Relaxed point defects in PbMg13In2Ag4Te20 (P1)

Each is one defect in a periodic cell, named by the atoms that it adds and removes. Nearby atoms may have rearranged, and its site needn't be the most stable one. Unless it was free, the lattice is the bulk crystal's, which may come from another functional.

One Ag vacancy (Ag7In4Mg26Pb2Te40), relaxed in r2SCAN+rVV10:
79
Lattice="6.9187 -10.92 0.0168 8.5791 5.431 -10.0282 24.1429 -0.0557 0.0731" pbc="T T T"
Mg 24.077 -0.068 -9.981
Mg 12.045 -0.007 -10.01
Pb 27.638 -5.539 -9.887
Pb 15.721 -5.391 -9.891
Te 20.729 -4.095 -9.893
Te 32.762 -4.125 -9.854
Te 24.908 -5.224 -8.951
Te 21.509 0.246 -8.959
Mg 12.903 4.397 -8.976
Te 37.055 -5.186 -8.938
Mg 16.415 -1.046 -8.884
Te 33.614 0.222 -8.902
Mg 24.928 4.369 -8.924
Mg 28.421 -1.223 -8.771
Ag 29.306 3.146 -8.16
Ag 17.242 3.184 -8.051
Te 13.774 -0.845 -7.997
Mg 20.618 -2.179 -7.893
Mg 32.673 -2.201 -7.868
Te 25.801 -0.875 -7.946
Te 17.348 -6.088 -7.634
Te 29.347 -6.141 -7.65
Mg 9.511 2.225 -6.98
Te 14.677 3.506 -7.006
Te 26.758 3.462 -7.006
Te 18.018 -2.134 -6.901
Mg 21.627 2.155 -6.939
Mg 25.035 -3.323 -6.826
Mg 13.012 -3.239 -6.793
Te 30.111 -2.152 -6.819
Te 6.869 2.493 -6.108
Te 10.353 -3.035 -5.995
Mg 13.763 1.078 -5.975
Te 18.997 2.462 -6.013
Te 22.406 -3.007 -5.875
Mg 25.832 1.05 -5.927
In 18.014 0.003 -5.167
Te 26.902 -4.182 -5.038
Te 14.862 -4.149 -5.038
In 30.182 -0.045 -5.021
Te 11.206 1.338 -4.995
In 33.587 -5.559 -4.909
In 21.496 -5.496 -4.936
Te 23.271 1.243 -4.911
Te 18.821 -5.234 -4.208
Te 30.925 -5.238 -4.16
Mg 13.825 -6.488 -4.063
Mg 25.893 -6.495 -3.996
Ag 10.288 -1.09 -4.011
Te 15.502 0.263 -3.952
Te 27.603 0.258 -3.924
Ag 22.28 -1.135 -3.775
Mg 26.925 -2.304 -3.08
Mg 18.112 -7.657 -3.018
Mg 30.189 -7.668 -3.023
Te 11.254 -6.268 -2.98
Te 23.305 -6.333 -2.955
Mg 14.746 -2.281 -3.045
Te 7.719 -0.834 -3
Te 19.632 -0.845 -2.932
Mg 6.862 -3.351 -2.108
Mg 18.824 -3.423 -2.096
Te 12.091 -1.953 -2.07
Te 15.524 -7.362 -2.012
Te 27.616 -7.362 -1.967
Te 24.25 -1.988 -1.952
Ag 22.506 -8.778 -1.882
Ag 10.492 -8.729 -1.925
Mg 14.637 -9.79 -1.02
Mg 26.665 -9.746 -0.966
Te 19.904 -8.417 -0.955
Te 7.889 -8.293 -1.04
Te 4.321 -2.977 -0.96
Ag 21.531 -1.761 -0.957
Mg 23.301 -4.487 -0.894
Mg 11.175 -4.372 -0.93
Te 16.35 -3.021 -0.892
Te 20.622 -4.299 -0.104
Te 8.581 -4.115 -0.071
